Relaxed structures from a DFT study of Ta(NMe2)5 adsorbed on bare AlN(10-10)

They can include metastable forms and reference structures, such as a clean host or a free molecule. Learned potentials proposed many of the starting structures, and made any amorphous part.

A slab (Al88C10H30N93Ta), relaxed in r2SCAN+rVV10 with the first 88 atoms held:
222
Lattice="13.624 0 0 -4.8548 12.4616 0 0 0 33" pbc="T T F"
N 3.315 0.979 5
N 9.066 2.111 5
N 1.194 3.244 5
N 6.945 4.377 5
N -0.928 5.51 5
N 4.824 6.643 5
N 10.575 7.776 5
N 2.703 8.909 5
N 8.454 10.042 5
N 0.581 11.175 5
N 6.333 12.307 5
Al 12.464 1.041 5.201
Al 4.592 2.174 5.201
Al 10.343 3.307 5.201
Al 2.47 4.44 5.201
Al 8.222 5.573 5.201
Al 0.349 6.705 5.201
Al 6.101 7.838 5.201
Al -1.772 8.971 5.201
Al 3.979 10.104 5.201
Al -3.893 11.237 5.201
Al 1.858 12.37 5.201
N 0.442 0.414 5.84
Al 9.7 0.579 5.763
N 6.193 1.547 5.84
Al 1.828 1.712 5.763
N 11.944 2.68 5.84
Al 7.579 2.845 5.763
N 4.072 3.813 5.84
Al -0.294 3.978 5.763
N 9.823 4.946 5.84
Al 5.458 5.111 5.763
N 1.95 6.079 5.84
Al -2.415 6.244 5.763
N 7.702 7.212 5.84
Al 3.337 7.377 5.763
N -0.171 8.345 5.84
Al 9.088 8.509 5.763
N 5.581 9.477 5.84
Al 1.215 9.642 5.763
N -2.292 10.61 5.84
Al 6.967 10.775 5.763
N 3.459 11.743 5.84
Al -0.906 11.908 5.763
N 10.11 0.962 7.64
N 2.237 2.095 7.64
N 7.988 3.228 7.64
N 0.116 4.361 7.64
N 5.867 5.494 7.64
N -2.006 6.627 7.64
N 3.746 7.759 7.64
N 9.497 8.892 7.64
N 1.625 10.025 7.64
N 7.376 11.158 7.64
N -0.497 12.291 7.64
Al 5.735 1.119 7.68
Al 11.487 2.252 7.68
Al 3.614 3.384 7.68
Al 9.365 4.517 7.68
Al 1.493 5.65 7.68
Al 7.244 6.783 7.68
Al -0.628 7.916 7.68
Al 5.123 9.049 7.68
Al -2.75 10.182 7.68
Al 3.002 11.315 7.68
Al 8.753 12.447 7.68
N 7.236 0.398 8.535
Al 2.873 0.565 8.512
N 12.988 1.531 8.535
Al 8.625 1.698 8.512
N 5.115 2.664 8.535
Al 0.752 2.831 8.512
N 10.866 3.797 8.535
Al 6.503 3.964 8.512
N 2.994 4.929 8.535
Al -1.369 5.096 8.512
N 8.745 6.062 8.535
Al 4.382 6.229 8.512
N 0.872 7.195 8.535
Al 10.133 7.362 8.512
N 6.624 8.328 8.535
Al 2.261 8.495 8.512
N -1.249 9.461 8.535
Al 8.012 9.628 8.512
N 4.503 10.594 8.535
Al 0.14 10.761 8.512
N -3.37 11.727 8.535
Al 5.891 11.894 8.512
N 3.305 0.97 10.313
N 9.052 2.088 10.323
Al 4.688 2.264 10.341
N 1.181 3.222 10.325
Al 10.437 3.392 10.337
N 6.931 4.358 10.322
Al 2.564 4.53 10.343
N -0.943 5.499 10.321
Al 8.317 5.664 10.346
N 4.807 6.632 10.319
Al 0.446 6.796 10.34
N 10.553 7.771 10.324
Al 6.197 7.932 10.345
N 2.686 8.9 10.324
N 8.439 10.028 10.309
N 0.547 11.169 10.338
Al -3.807 11.32 10.332
N 6.331 12.276 10.336
Al 1.95 12.456 10.348
Al 12.568 1.118 10.351
Al -1.684 9.072 10.351
Al 4.085 10.194 10.353
N 0.441 0.375 11.241
Al 9.678 0.538 11.175
N 6.165 1.522 11.226
Al 1.818 1.674 11.188
N 11.927 2.662 11.2
Al 7.548 2.809 11.171
N 4.055 3.8 11.208
Al -0.321 3.952 11.165
N 9.806 4.921 11.208
Al 5.433 5.09 11.169
N 1.932 6.064 11.218
Al 11.174 6.221 11.168
N 7.675 7.191 11.21
Al 3.312 7.356 11.176
N -0.19 8.327 11.204
Al 9.039 8.495 11.19
N 5.565 9.455 11.228
Al 1.183 9.622 11.175
N -2.327 10.623 11.232
Al 6.963 10.725 11.221
N 3.435 11.722 11.222
Al -0.949 11.915 11.214
N 10.132 0.969 13.009
N 2.257 2.093 12.989
N 8.006 3.236 13.008
N 0.135 4.391 13.01
N 5.885 5.514 13.007
N -1.994 6.636 13.012
N 3.771 7.784 13.018
N 9.502 8.92 12.98
N 1.631 10.052 13.024
Al 0.004 0.003 13.086
Al 5.747 1.135 13.102
Al 11.512 2.275 13.057
Al 3.636 3.409 13.061
Al 9.388 4.539 13.079
Al 1.521 5.686 13.091
Al 7.27 6.83 13.088
Al -0.609 7.931 13.061
Al 5.189 9.075 13.113
Al -2.742 10.197 13.055
N 7.434 11.139 13.05
Al 3.036 11.336 13.102
N -0.534 12.322 13.072
Al 8.527 1.595 13.638
Al 0.673 2.75 13.615
Al 6.405 3.875 13.633
Al -1.477 4.998 13.636
Al 4.29 6.143 13.646
Al 10.025 7.289 13.636
Al 2.167 8.412 13.643
Al 0.012 10.662 13.639
Al 5.827 11.796 13.671
N 13.012 1.557 13.801
N 8.756 6.067 13.828
N -1.266 9.456 13.791
N 7.243 0.408 13.871
Al 2.823 0.597 13.946
N 5.121 2.684 13.857
N 10.877 3.795 13.855
N 3.01 4.942 13.855
N 0.882 7.221 13.861
N 6.66 8.343 13.898
Al 8.007 9.545 13.928
N 4.528 10.61 13.864
N -3.369 11.716 14.087
H 11.43 0.541 15.332
H -2.901 8.688 15.333
H 2.336 3.147 15.515
H 6.908 11.219 15.502
H -0.322 11.528 15.546
H 0.823 2.114 15.622
H 9.227 7.603 15.572
N 2.652 1.05 15.865
C 9.788 8.505 15.887
N 8.888 9.692 15.852
H -0.033 9.785 15.945
C 1.845 2.285 15.994
C 6.923 12.187 16.001
H 4.355 2.255 16.183
Ta -3.549 11.601 16.247
C -0.43 10.743 16.308
N 13.096 0.064 16.484
H 4.601 0.588 16.65
C 3.872 1.387 16.642
H 7.359 8.421 16.594
H 12.605 2.094 16.661
N -1.804 10.602 16.745
H 6.193 12.12 16.821
H 10.084 8.275 16.91
C 7.878 9.338 16.893
H 1.724 2.554 17.048
H 7.13 10.109 17.026
H 0.214 11.072 17.138
C 12.888 1.252 17.309
H -1.434 8.648 17.432
H 3.607 1.625 17.676
C -1.735 9.625 17.83
H 0.157 1.512 17.868
H 8.37 9.174 17.857
H 12.066 1.103 18.02
H -2.692 9.524 18.338
N -3.602 11.797 18.313
H -0.979 9.91 18.573
H 7.956 11.491 18.634
H -1.538 12.125 18.61
C 8.866 11.691 19.19
C -2.469 12.113 19.168
H 2.248 0.643 19.625
H -0.05 0.133 19.798
H 9.022 10.863 19.897
H -2.375 11.399 19.998

A slab (Al88C10H30N93Ta), relaxed in r2SCAN+rVV10 with the first 88 atoms held:
222
Lattice="13.624 0 0 -4.8548 12.4616 0 0 0 33" pbc="T T F"
N 3.315 0.979 5
N 9.066 2.111 5
N 1.194 3.244 5
N 6.945 4.377 5
N -0.928 5.51 5
N 4.824 6.643 5
N 10.575 7.776 5
N 2.703 8.909 5
N 8.454 10.042 5
N 0.581 11.175 5
N 6.333 12.307 5
Al 12.464 1.041 5.201
Al 4.592 2.174 5.201
Al 10.343 3.307 5.201
Al 2.47 4.44 5.201
Al 8.222 5.573 5.201
Al 0.349 6.705 5.201
Al 6.101 7.838 5.201
Al -1.772 8.971 5.201
Al 3.979 10.104 5.201
Al -3.893 11.237 5.201
Al 1.858 12.37 5.201
N 0.442 0.414 5.84
Al 9.7 0.579 5.763
N 6.193 1.547 5.84
Al 1.828 1.712 5.763
N 11.944 2.68 5.84
Al 7.579 2.845 5.763
N 4.072 3.813 5.84
Al -0.294 3.978 5.763
N 9.823 4.946 5.84
Al 5.458 5.111 5.763
N 1.95 6.079 5.84
Al -2.415 6.244 5.763
N 7.702 7.212 5.84
Al 3.337 7.377 5.763
N -0.171 8.345 5.84
Al 9.088 8.509 5.763
N 5.581 9.477 5.84
Al 1.215 9.642 5.763
N -2.292 10.61 5.84
Al 6.967 10.775 5.763
N 3.459 11.743 5.84
Al -0.906 11.908 5.763
N 10.11 0.962 7.64
N 2.237 2.095 7.64
N 7.988 3.228 7.64
N 0.116 4.361 7.64
N 5.867 5.494 7.64
N -2.006 6.627 7.64
N 3.746 7.759 7.64
N 9.497 8.892 7.64
N 1.625 10.025 7.64
N 7.376 11.158 7.64
N -0.497 12.291 7.64
Al 5.735 1.119 7.68
Al 11.487 2.252 7.68
Al 3.614 3.384 7.68
Al 9.365 4.517 7.68
Al 1.493 5.65 7.68
Al 7.244 6.783 7.68
Al -0.628 7.916 7.68
Al 5.123 9.049 7.68
Al -2.75 10.182 7.68
Al 3.002 11.315 7.68
Al 8.753 12.447 7.68
N 7.236 0.398 8.535
Al 2.873 0.565 8.512
N 12.988 1.531 8.535
Al 8.625 1.698 8.512
N 5.115 2.664 8.535
Al 0.752 2.831 8.512
N 10.866 3.797 8.535
Al 6.503 3.964 8.512
N 2.994 4.929 8.535
Al -1.369 5.096 8.512
N 8.745 6.062 8.535
Al 4.382 6.229 8.512
N 0.872 7.195 8.535
Al 10.133 7.362 8.512
N 6.624 8.328 8.535
Al 2.261 8.495 8.512
N -1.249 9.461 8.535
Al 8.012 9.628 8.512
N 4.503 10.594 8.535
Al 0.14 10.761 8.512
N -3.37 11.727 8.535
Al 5.891 11.894 8.512
Al 6.813 0.002 10.348
N 3.297 0.961 10.318
Al 12.555 1.133 10.344
N 9.038 2.111 10.333
Al 4.69 2.261 10.343
N 1.174 3.231 10.319
Al 10.424 3.404 10.348
N 6.933 4.359 10.315
Al 2.569 4.529 10.341
N -0.956 5.502 10.324
Al 8.305 5.654 10.337
N 4.821 6.622 10.322
Al 0.443 6.795 10.339
N 10.563 7.767 10.31
N 2.697 8.891 10.325
Al -1.677 9.063 10.338
N 8.44 10.015 10.332
Al 4.083 10.193 10.349
N 0.569 11.158 10.321
Al -3.801 11.325 10.345
N 6.31 12.298 10.328
Al 6.209 7.916 10.358
N 0.415 0.397 11.217
Al 9.661 0.569 11.188
N 6.172 1.526 11.21
Al 1.798 1.685 11.169
N 11.917 2.67 11.214
Al 7.53 2.831 11.225
N 4.048 3.79 11.199
Al -0.326 3.956 11.164
N 9.785 4.948 11.242
Al 5.44 5.065 11.192
N 1.932 6.065 11.203
Al 11.171 6.241 11.188
Al 3.323 7.343 11.176
N -0.189 8.329 11.204
Al 9.085 8.472 11.2
N 5.571 9.45 11.228
Al 1.194 9.614 11.169
N -2.317 10.588 11.216
Al 6.939 10.751 11.171
N 3.446 11.723 11.219
Al -0.934 11.88 11.172
N 7.71 7.174 11.26
N 10.118 1.004 13.031
N 2.248 2.104 13.001
N 0.134 4.382 12.998
N 5.891 5.504 12.981
N -2.024 6.662 12.996
N 3.776 7.764 13.034
N 9.521 8.867 13.03
N 1.654 10.033 13.009
N 7.397 11.185 13.013
N -0.477 12.308 13.001
Al 0.016 0.022 13.095
Al 5.759 1.167 13.085
Al 11.521 2.292 13.076
N 7.983 3.263 13.053
Al 3.655 3.396 13.068
Al 9.376 4.527 13.065
Al 1.524 5.671 13.067
Al 7.26 6.78 13.101
Al -0.612 7.945 13.059
Al 5.158 9.067 13.102
Al -2.724 10.197 13.086
Al 3.03 11.344 13.093
Al 2.783 0.474 13.645
Al 0.664 2.751 13.642
Al -1.441 5.057 13.625
Al 2.16 8.388 13.639
Al 7.935 9.545 13.618
Al 0.056 10.678 13.633
Al 5.792 11.818 13.642
Al 8.507 1.627 13.722
Al 4.297 6.105 13.653
N 5.121 2.679 13.839
N 10.901 3.863 13.836
N 2.992 4.923 13.825
N 0.873 7.2 13.837
N -1.221 9.482 13.845
N 7.235 0.402 13.852
N 13 1.561 13.864
Al 6.415 3.938 13.909
Al 10.104 7.316 13.907
N 6.669 8.337 13.872
N 4.528 10.608 13.863
N -3.354 11.736 13.859
N 8.738 6 14.125
H 9.807 2.796 14.956
H 5.811 6.631 15.413
H 4.566 5.3 15.632
H -1.152 7.762 15.622
N 6.601 4.664 15.734
H 8.486 1.721 15.811
N 10.383 7.408 15.771
C 9.346 2.433 15.89
C 5.563 5.691 15.925
H -1.604 6.05 15.855
H 9.144 9.124 15.988
H -2.747 9.455 15.982
C -1.849 7.088 16.126
H 7.19 8.158 16.062
Ta 8.811 5.575 16.276
C 10.114 8.747 16.323
H 10.143 1.835 16.362
H 6.721 2.654 16.446
H 5.121 3.349 16.492
C 6.18 3.575 16.648
N 9.006 3.575 16.701
H 5.444 5.941 16.982
C 7.135 7.965 17.136
H 11.308 3.897 17.185
H -1.683 7.16 17.199
H 6.071 7.982 17.4
H 10.097 8.739 17.416
N 7.734 6.688 17.504
H 6.333 3.857 17.696
H 7.621 8.78 17.687
N 10.172 5.543 17.869
C 11.288 4.622 17.998
H -1.376 5.159 17.993
H 8.055 2.295 18.08
C 8.844 3.056 18.056
H 9.766 2.569 18.396
H 8.593 3.835 18.768
H 9.608 7.334 18.84
H 6.259 6.144 18.904
C 7.335 6.351 18.861
C 10.307 6.51 18.942
H 11.254 4.077 18.954
H -2.304 6.935 19.002
H 7.87 5.483 19.233
H 7.529 7.19 19.54
H 10.132 6.03 19.92

A slab (Al88C10H30N93Ta), relaxed in r2SCAN+rVV10 with the first 88 atoms held:
222
Lattice="13.624 0 0 -4.8548 12.4616 0 0 0 33" pbc="T T F"
N 3.315 0.979 5
N 9.066 2.111 5
N 1.194 3.244 5
N 6.945 4.377 5
N -0.928 5.51 5
N 4.824 6.643 5
N 10.575 7.776 5
N 2.703 8.909 5
N 8.454 10.042 5
N 0.581 11.175 5
N 6.333 12.307 5
Al 12.464 1.041 5.201
Al 4.592 2.174 5.201
Al 10.343 3.307 5.201
Al 2.47 4.44 5.201
Al 8.222 5.573 5.201
Al 0.349 6.705 5.201
Al 6.101 7.838 5.201
Al -1.772 8.971 5.201
Al 3.979 10.104 5.201
Al -3.893 11.237 5.201
Al 1.858 12.37 5.201
N 0.442 0.414 5.84
Al 9.7 0.579 5.763
N 6.193 1.547 5.84
Al 1.828 1.712 5.763
N 11.944 2.68 5.84
Al 7.579 2.845 5.763
N 4.072 3.813 5.84
Al -0.294 3.978 5.763
N 9.823 4.946 5.84
Al 5.458 5.111 5.763
N 1.95 6.079 5.84
Al -2.415 6.244 5.763
N 7.702 7.212 5.84
Al 3.337 7.377 5.763
N -0.171 8.345 5.84
Al 9.088 8.509 5.763
N 5.581 9.477 5.84
Al 1.215 9.642 5.763
N -2.292 10.61 5.84
Al 6.967 10.775 5.763
N 3.459 11.743 5.84
Al -0.906 11.908 5.763
N 10.11 0.962 7.64
N 2.237 2.095 7.64
N 7.988 3.228 7.64
N 0.116 4.361 7.64
N 5.867 5.494 7.64
N -2.006 6.627 7.64
N 3.746 7.759 7.64
N 9.497 8.892 7.64
N 1.625 10.025 7.64
N 7.376 11.158 7.64
N -0.497 12.291 7.64
Al 5.735 1.119 7.68
Al 11.487 2.252 7.68
Al 3.614 3.384 7.68
Al 9.365 4.517 7.68
Al 1.493 5.65 7.68
Al 7.244 6.783 7.68
Al -0.628 7.916 7.68
Al 5.123 9.049 7.68
Al -2.75 10.182 7.68
Al 3.002 11.315 7.68
Al 8.753 12.447 7.68
N 7.236 0.398 8.535
Al 2.873 0.565 8.512
N 12.988 1.531 8.535
Al 8.625 1.698 8.512
N 5.115 2.664 8.535
Al 0.752 2.831 8.512
N 10.866 3.797 8.535
Al 6.503 3.964 8.512
N 2.994 4.929 8.535
Al -1.369 5.096 8.512
N 8.745 6.062 8.535
Al 4.382 6.229 8.512
N 0.872 7.195 8.535
Al 10.133 7.362 8.512
N 6.624 8.328 8.535
Al 2.261 8.495 8.512
N -1.249 9.461 8.535
Al 8.012 9.628 8.512
N 4.503 10.594 8.535
Al 0.14 10.761 8.512
N -3.37 11.727 8.535
Al 5.891 11.894 8.512
N 3.305 0.966 10.321
Al 12.557 1.121 10.341
N 9.042 2.105 10.321
N 1.176 3.238 10.314
Al 10.434 3.399 10.345
N 6.907 4.375 10.337
Al 2.562 4.534 10.324
N -0.933 5.495 10.312
N 4.792 6.643 10.333
Al 0.439 6.797 10.322
N 10.575 7.744 10.336
Al 6.194 7.921 10.341
N 2.692 8.896 10.316
N 8.445 10.015 10.325
Al 4.07 10.195 10.34
N 0.565 11.148 10.319
Al -3.79 11.315 10.346
N 6.315 12.285 10.322
Al 1.941 12.459 10.34
Al 4.682 2.278 10.352
Al 8.319 5.661 10.351
Al -1.66 9.044 10.365
N 0.426 0.389 11.208
Al 9.665 0.556 11.166
N 6.162 1.536 11.218
Al 1.795 1.682 11.152
N 11.918 2.649 11.2
Al 7.541 2.827 11.177
N 4.028 3.827 11.242
Al -0.349 3.943 11.166
N 9.808 4.929 11.217
Al 5.413 5.125 11.215
N 1.949 6.091 11.19
Al -2.413 6.198 11.22
N 7.673 7.185 11.227
Al 3.328 7.403 11.247
Al 9.066 8.465 11.181
N 5.558 9.448 11.205
Al 1.205 9.605 11.201
N -2.301 10.583 11.219
Al 6.937 10.735 11.168
N 3.431 11.734 11.197
Al -0.924 11.873 11.18
N -0.162 8.288 11.263
Al 1.488 5.679 12.916
N 10.128 0.99 12.998
N 2.253 2.112 12.98
N 7.994 3.259 13.019
N 0.139 4.38 12.957
N 9.53 8.895 13.019
N 1.618 10.02 12.977
N 7.406 11.171 13.003
N -0.48 12.303 13.02
Al 0.015 0.005 13.084
Al 5.748 1.15 13.09
Al 11.509 2.296 13.081
Al 3.61 3.423 13.07
Al 9.419 4.54 13.094
N 5.811 5.526 13.067
N -1.926 6.616 13.054
Al 7.257 6.799 13.108
N 3.722 7.786 13.09
Al -0.555 7.92 13.134
Al 5.144 9.057 13.072
Al -2.702 10.185 13.092
Al 3.002 11.336 13.056
Al 2.769 0.469 13.626
Al 8.529 1.615 13.639
Al 0.649 2.74 13.6
Al 6.391 3.889 13.648
Al 10.075 7.253 13.65
Al 7.926 9.531 13.64
Al 5.797 11.807 13.607
Al 0.071 10.676 13.715
N 7.248 0.42 13.845
N 13.004 1.544 13.841
N 5.096 2.696 13.849
N 10.896 3.815 13.846
N 4.522 10.617 13.773
Al -1.377 5.008 13.894
N 8.768 6.078 13.852
Al 4.282 6.221 13.93
N 6.64 8.348 13.861
N -1.216 9.446 13.859
N -3.351 11.726 13.853
N 2.838 4.942 13.979
Al 2.306 8.628 14.037
N 1.029 7.11 14.132
H 3.21 2.846 15.336
H 0.907 11.134 15.441
H 4.681 4.197 15.732
N -0.626 5.345 15.698
Ta 1.754 5.785 15.669
H -1.236 7.398 15.729
H 0.157 9.488 15.698
N 2.276 9.499 15.729
N 4.152 6.265 15.834
H 1.792 1.951 15.992
H 11.081 6.216 16.014
H 5.428 7.962 16.005
C 1.013 10.111 15.968
H 4.285 10.022 16.15
C 2.56 2.723 16.194
H -0.516 3.264 16.178
H 6.016 5.3 16.158
C -1.479 6.445 16.203
H 3.174 11.37 16.171
H 11.501 3.957 16.286
C 4.938 5.1 16.285
C 3.277 10.306 16.423
C -1.065 4.157 16.477
N 1.97 3.979 16.627
C 4.641 7.448 16.569
H 3.814 8.124 16.743
H 3.186 2.311 16.997
H 0.224 8.009 17.036
H 0.867 10.43 17.01
H 4.786 4.893 17.35
H -1.386 6.55 17.287
H -0.927 4.326 17.547
N 1.748 6.618 17.481
H 5.057 7.156 17.536
H 3.152 10.208 17.516
C 0.883 7.725 17.846
H 0.817 2.828 17.985
C 1.474 3.705 17.979
H 1.487 8.598 18.112
H 0.929 4.545 18.392
H 3.328 5.562 18.391
H 2.321 3.47 18.638
C 2.643 6.377 18.598
H 0.271 7.451 18.717
H 3.22 7.276 18.833
H 2.061 6.124 19.493

A slab (Al88C10H30N93Ta), relaxed in r2SCAN+rVV10 with the first 88 atoms held:
222
Lattice="13.624 0 0 -4.8548 12.4616 0 0 0 33" pbc="T T F"
N 3.315 0.979 5
N 9.066 2.111 5
N 1.194 3.244 5
N 6.945 4.377 5
N -0.928 5.51 5
N 4.824 6.643 5
N 10.575 7.776 5
N 2.703 8.909 5
N 8.454 10.042 5
N 0.581 11.175 5
N 6.333 12.307 5
Al 12.464 1.041 5.201
Al 4.592 2.174 5.201
Al 10.343 3.307 5.201
Al 2.47 4.44 5.201
Al 8.222 5.573 5.201
Al 0.349 6.705 5.201
Al 6.101 7.838 5.201
Al -1.772 8.971 5.201
Al 3.979 10.104 5.201
Al -3.893 11.237 5.201
Al 1.858 12.37 5.201
N 0.442 0.414 5.84
Al 9.7 0.579 5.763
N 6.193 1.547 5.84
Al 1.828 1.712 5.763
N 11.944 2.68 5.84
Al 7.579 2.845 5.763
N 4.072 3.813 5.84
Al -0.294 3.978 5.763
N 9.823 4.946 5.84
Al 5.458 5.111 5.763
N 1.95 6.079 5.84
Al -2.415 6.244 5.763
N 7.702 7.212 5.84
Al 3.337 7.377 5.763
N -0.171 8.345 5.84
Al 9.088 8.509 5.763
N 5.581 9.477 5.84
Al 1.215 9.642 5.763
N -2.292 10.61 5.84
Al 6.967 10.775 5.763
N 3.459 11.743 5.84
Al -0.906 11.908 5.763
N 10.11 0.962 7.64
N 2.237 2.095 7.64
N 7.988 3.228 7.64
N 0.116 4.361 7.64
N 5.867 5.494 7.64
N -2.006 6.627 7.64
N 3.746 7.759 7.64
N 9.497 8.892 7.64
N 1.625 10.025 7.64
N 7.376 11.158 7.64
N -0.497 12.291 7.64
Al 5.735 1.119 7.68
Al 11.487 2.252 7.68
Al 3.614 3.384 7.68
Al 9.365 4.517 7.68
Al 1.493 5.65 7.68
Al 7.244 6.783 7.68
Al -0.628 7.916 7.68
Al 5.123 9.049 7.68
Al -2.75 10.182 7.68
Al 3.002 11.315 7.68
Al 8.753 12.447 7.68
N 7.236 0.398 8.535
Al 2.873 0.565 8.512
N 12.988 1.531 8.535
Al 8.625 1.698 8.512
N 5.115 2.664 8.535
Al 0.752 2.831 8.512
N 10.866 3.797 8.535
Al 6.503 3.964 8.512
N 2.994 4.929 8.535
Al -1.369 5.096 8.512
N 8.745 6.062 8.535
Al 4.382 6.229 8.512
N 0.872 7.195 8.535
Al 10.133 7.362 8.512
N 6.624 8.328 8.535
Al 2.261 8.495 8.512
N -1.249 9.461 8.535
Al 8.012 9.628 8.512
N 4.503 10.594 8.535
Al 0.14 10.761 8.512
N -3.37 11.727 8.535
Al 5.891 11.894 8.512
Al 6.799 0.006 10.345
N 3.301 0.97 10.317
Al 12.551 1.123 10.34
N 9.036 2.103 10.313
Al 4.695 2.252 10.333
N 1.197 3.226 10.325
Al 10.43 3.386 10.34
N 6.954 4.335 10.337
Al 2.575 4.527 10.337
N -0.939 5.506 10.322
Al 8.323 5.649 10.345
N 4.821 6.615 10.324
Al 0.45 6.801 10.346
N 10.555 7.76 10.328
Al 6.202 7.936 10.342
N 2.684 8.895 10.318
Al -1.678 9.063 10.349
N 8.416 10.035 10.341
Al 4.074 10.202 10.345
N 0.547 11.174 10.326
Al -3.811 11.322 10.349
N 6.311 12.293 10.305
N 0.409 0.39 11.219
Al 9.658 0.551 11.167
Al 1.798 1.658 11.185
N 11.943 2.681 11.186
N 4.081 3.787 11.214
Al -0.311 3.958 11.153
N 9.798 4.913 11.237
Al 5.473 5.072 11.176
N 1.947 6.058 11.218
Al 11.175 6.212 11.177
N 7.686 7.186 11.21
Al 3.321 7.357 11.16
N -0.188 8.325 11.223
Al 9.053 8.493 11.178
N 5.558 9.458 11.208
Al 1.182 9.626 11.164
N -2.321 10.588 11.219
Al 6.909 10.782 11.23
N 3.414 11.726 11.2
Al -0.959 11.894 11.2
N 6.164 1.548 11.258
Al 7.586 2.807 11.272
N 10.128 0.993 12.883
N 2.268 2.12 13.01
Al 11.496 2.255 13.024
Al 3.606 3.426 12.994
N 0.16 4.398 13.005
N 5.908 5.47 12.996
N -1.985 6.648 13.022
N 3.772 7.78 12.994
N 9.496 8.905 13.027
N 1.624 10.047 12.995
N -0.497 12.34 13.021
Al 5.802 1.092 13.068
Al 9.385 4.493 13.118
Al 1.546 5.69 13.084
Al 7.277 6.809 13.061
Al -0.594 7.949 13.103
Al 5.152 9.112 13.077
Al -2.74 10.223 13.096
N 7.328 11.202 13.092
Al 3.023 11.341 13.069
Al 8.761 12.45 13.106
N 8.011 3.159 13.157
Al 0.638 2.726 13.578
Al -1.458 5 13.626
Al 4.335 6.161 13.598
Al 10.021 7.259 13.64
Al 2.183 8.43 13.636
Al 0.027 10.688 13.624
Al 7.887 9.556 13.661
N 12.992 1.552 13.828
N 3.07 4.942 13.848
N 4.492 10.608 13.823
N 7.232 0.39 13.909
Al 2.793 0.52 13.862
Al 8.688 1.48 13.936
N 10.906 3.797 13.852
Al 6.541 3.986 13.906
N 8.746 6.051 13.872
N 0.913 7.216 13.876
N 6.626 8.325 13.852
N -1.241 9.482 13.862
N -3.365 11.745 13.858
Al 5.723 11.942 13.89
N 5.084 2.664 14.03
N 9.92 0.542 15.496
H 11.249 2.201 15.615
H 1.656 4.027 15.62
N 3.307 1.007 15.729
H 6.752 6.405 15.735
N 6.399 4.297 15.826
H 0.116 12.138 15.786
H 5.032 5.934 15.889
H -1.491 11.346 15.907
Ta 4.673 2.798 15.956
H 3.676 11.505 16.045
H 7.058 0.893 16.131
H 1.419 1.924 16.138
C 10.828 1.426 16.249
H 8.052 3.006 16.196
H 8.426 4.73 16.246
C 6.061 5.689 16.191
C -0.896 12.221 16.2
H 1.46 0.187 16.366
H 2.03 5.529 16.414
C 2.04 1.104 16.498
C 7.672 3.981 16.507
C 4.526 12.035 16.468
C 2.023 4.443 16.553
H 11.657 0.86 16.695
H 5.283 11.282 16.727
N 3.349 3.936 16.852
H 10.283 1.914 17.071
C 6.782 0.988 17.188
H 6.098 5.821 17.278
H -0.803 12.216 17.29
H 9.101 0.07 17.403
N 5.606 1.815 17.366
H 1.342 4.183 17.372
H 2.239 1.266 17.564
H 7.537 3.957 17.596
H 1.736 12.436 17.561
H 7.621 1.399 17.759
C 3.805 4.502 18.123
H 3.756 5.595 18.072
H 4.839 4.235 18.344
C 5.141 1.745 18.745
H 4.139 2.151 18.863
H 3.171 4.169 18.953
H 5.113 0.698 19.065
H 5.823 2.276 19.421
